Relaxed structures from a DFT study of these cases:
- the sublimation Ga2(NEt2)2H4(s) → Ga2(NEt2)2H4(g); molecular crystal, 2 formula units per primitive cell, hypothetical packing copied from the Al analogue
- the sublimation 1/2 Ga2(NEt2)2H4(s) → GaC4H12N(g); molecular crystal, 2 formula units per primitive cell, hypothetical packing copied from the Al analogue
- solid Ga2(NEt2)2H4; molecular crystal, 2 formula units per primitive cell, hypothetical packing copied from the Al analogue
- gaseous Ga2(NEt2)2H4; 2 formula units per primitive cell, hypothetical packing copied from the Al analogue
- gaseous GaC4H12N, the monomer of Ga2(NEt2)2H4; 2 formula units per primitive cell, hypothetical packing copied from the Al analogue

They can include metastable forms, forms that only their symmetry keeps from distorting, and reference structures, such as a clean host or a free molecule. Many lattices were held, and may come from another functional.

The crystal (GaC4H12N), relaxed in rev-vdW-DF2 with the lattice free:
{"group": "P2_1/c", "cell": {"a": 7.242, "b": 12.846, "c": 7.056, "beta": 93.01}, "sites": [["C", "4e", 0.1536, 0.5703, 0.2057], ["C", "4e", 0.271, 0.1548, 0.6797], ["C", "4e", 0.277, 0.0903, 0.8615], ["C", "4e", 0.3414, 0.6239, 0.2059], ["Ga", "4e", 0.1229, 0.5642, 0.6188], ["H", "4e", 0.0441, 0.6292, 0.219], ["H", "4e", 0.1068, 0.6846, 0.5874], ["H", "4e", 0.1256, 0.5315, 0.0674], ["H", "4e", 0.1326, 0.1889, 0.6499], ["H", "4e", 0.2529, 0.1413, 0.9835], ["H", "4e", 0.2603, 0.5095, 0.7663], ["H", "4e", 0.307, 0.1086, 0.5554], ["H", "4e", 0.3401, 0.6825, 0.0919], ["H", "4e", 0.3714, 0.2191, 0.6956], ["H", "4e", 0.3727, 0.6643, 0.3419], ["H", "4e", 0.417, 0.057, 0.8874], ["H", "4e", 0.4543, 0.5688, 0.1824], ["N", "4e", 0.1362, 0.006, 0.8623]]}

A free molecule (8 C, 2 Ga, 24 H and 2 N atoms), relaxed in rev-vdW-DF2:
36
pbc="F F F"
H 3.062 -1.532 -2.964
H 1.336 -1.929 -2.795
H 2.556 -2.787 -1.816
H 2.588 -1.614 2.004
H 3.304 -2.506 0.634
H 2.372 -3.376 1.868
H -3.062 1.532 2.964
H -1.336 1.929 2.795
H -2.556 2.787 1.816
H -2.588 1.614 -2.004
H -3.304 2.506 -0.634
H -2.372 3.376 -1.868
H 3.113 -0.632 -0.625
H 1.982 0.245 -1.656
H 0.991 -3.075 -0.203
H 0.275 -2.283 1.201
H -3.113 0.632 0.625
H -1.982 -0.245 1.656
H -0.991 3.075 0.203
H -0.275 2.283 -1.201
H -1.748 -1.793 -0.637
H -0.579 -0.083 -2.501
H 1.748 1.793 0.637
H 0.579 0.083 2.501
C 2.28 -1.811 -2.241
C 2.425 -2.439 1.292
C -2.28 1.811 2.241
C -2.425 2.439 -1.292
C 2.157 -0.729 -1.172
C 1.131 -2.241 0.509
C -2.157 0.729 1.172
C -1.131 2.241 -0.509
N 1.044 -0.943 -0.211
N -1.044 0.943 0.211
Ga -0.784 -0.634 -1.05
Ga 0.784 0.634 1.05

A free molecule (4 C, 1 Ga, 12 H and 1 N atoms), relaxed in rev-vdW-DF2:
18
pbc="F F F"
H 1.537 -3.071 0.093
H 3.074 -0.986 1.174
H -0.267 2.496 1.819
H -0.297 0.835 2.477
H -1.469 1.331 1.23
H -0.083 -0.501 -2.582
H -1.021 0.86 -1.914
H -1.856 -0.628 -2.402
H 0.436 1.631 -0.412
H 1.594 1.186 0.845
H -1.639 -0.573 0.081
H -0.748 -1.93 -0.613
N 0.475 -0.418 0.13
Ga 1.817 -1.599 0.499
C -0.426 1.437 1.564
C -0.937 -0.237 -1.938
C 0.569 0.997 0.486
C -0.758 -0.831 -0.538

A free molecule (4 C, 1 Ga, 12 H and 1 N atoms), relaxed in rev-vdW-DF2:
18
pbc="F F F"
H -0.891 -2.48 -2.122
H 1.876 -2.217 -1.735
H 0.349 0.178 2.359
H 2.108 0.413 2.294
H 1.409 -1.197 1.964
H -0.848 2.199 -0.407
H -2.561 1.746 -0.522
H -1.438 1.337 -1.849
H 1.101 1.321 0.21
H 2.134 -0.065 -0.151
H -1.409 0.148 0.996
H -1.978 -0.677 -0.458
N 0.094 -0.449 -0.369
Ga 0.387 -1.842 -1.513
C 1.264 -0.115 1.824
C -1.537 1.415 -0.756
C 1.186 0.223 0.332
C -1.247 0.064 -0.096
